Relaxed crystal structures

Sc3Ge (P63/mmc), relaxed in r2SCAN:
{"group": "P6_3/mmc", "cell": {"a": 6.156, "c": 4.993}, "sites": [["Sc", "6h", 0.828, 0.656, 0.25], ["Ge", "2c", "1/3", "2/3", 0.25]]}

Sc3Ge (Pnma), relaxed in r2SCAN:
{"group": "Pnma", "cell": {"a": 7.215, "b": 8.498, "c": 5.811}, "sites": [["Sc", "4c", 0.0309, 0.25, 0.8782], ["Sc", "8d", 0.1792, 0.0536, 0.3507], ["Ge", "4c", 0.8804, 0.25, 0.4309]]}

Sc3Ge (Cmcm), relaxed in r2SCAN:
{"group": "Cmcm", "cell": {"a": 3.816, "b": 11.103, "c": 8.398}, "sites": [["Sc", "4c", 0, 0.4347, 0.25], ["Sc", "8f", 0, 0.1387, 0.0563], ["Ge", "4c", 0, 0.7465, 0.25]]}

Sc3Ge (P21/m), relaxed in r2SCAN:
{"group": "P2_1/m", "cell": {"a": 6.133, "b": 4.309, "c": 7.169, "beta": 114.63}, "sites": [["Sc", "2e", 0.1183, 0.25, 0.4237], ["Sc", "2e", 0.2683, 0.25, 0.9027], ["Sc", "2e", 0.6942, 0.25, 0.7607], ["Ge", "2e", 0.6115, 0.25, 0.3149]]}

GeSi3 (R-3), relaxed in r2SCAN:
{"group": "R-3", "cell": {"a": 9.507, "c": 5.813}, "sites": [["Si", "18f", 0.2363, 0.9669, 0.2708], ["Ge", "6c", 0, 0, 0.2086]]}

Sc3Ge (I-4), relaxed in r2SCAN:
{"group": "I-4", "cell": {"a": 11.193, "c": 5.614}, "sites": [["Sc", "8g", 0.0811, 0.1094, 0.2574], ["Sc", "8g", 0.361, 0.0323, 0.9837], ["Sc", "8g", 0.1751, 0.2158, 0.7518], ["Ge", "8g", 0.2988, 0.0453, 0.4787]]}
